Relaxed crystal structures

B (R-3m), relaxed in r2SCAN+rVV10:
{"group": "R-3m", "cell": {"a": 4.895, "c": 12.506}, "sites": [["B", "18h", 0.1186, 0.8814, 0.8914], ["B", "18h", 0.1964, 0.8036, 0.0243]]}

Bi(N3)3 (R-3), relaxed in r2SCAN+rVV10:
{"group": "R-3", "cell": {"a": 7.057, "c": 18.923}, "sites": [["Bi", "6c", 0, 0, 0.2028], ["N", "18f", 0.2525, 0.2555, 0.1241], ["N", "18f", 0.1763, 0.3312, 0.0832], ["N", "18f", 0.1032, 0.4021, 0.0449]]}

AsN9 (P21/c), relaxed in r2SCAN+rVV10:
{"group": "P2_1/c", "cell": {"a": 7.287, "b": 11.448, "c": 6.859, "beta": 108.11}, "sites": [["As", "4e", 0.2101, 0.0544, 0.3742], ["N", "4e", -0.0029, 0.2251, 0.4779], ["N", "4e", 0.0119, 0.119, 0.4752], ["N", "4e", 0.0254, 0.6771, 0.5165], ["N", "4e", 0.2847, 0.0225, 0.9278], ["N", "4e", 0.3258, 0.2013, 0.3476], ["N", "4e", 0.3306, 0.0206, 0.7845], ["N", "4e", 0.3817, 0.7481, 0.4033], ["N", "4e", 0.3898, 0.0161, 0.6365], ["N", "4e", 0.4768, 0.2253, 0.4798]]}

B6P (R-3m), relaxed in r2SCAN+rVV10:
{"group": "R-3m", "cell": {"a": 5.976, "c": 11.814}, "sites": [["B", "18h", 0.1046, 0.8954, 0.3825], ["B", "18h", 0.1555, 0.8445, 0.5284], ["P", "6c", 0, 0, 0.0949]]}
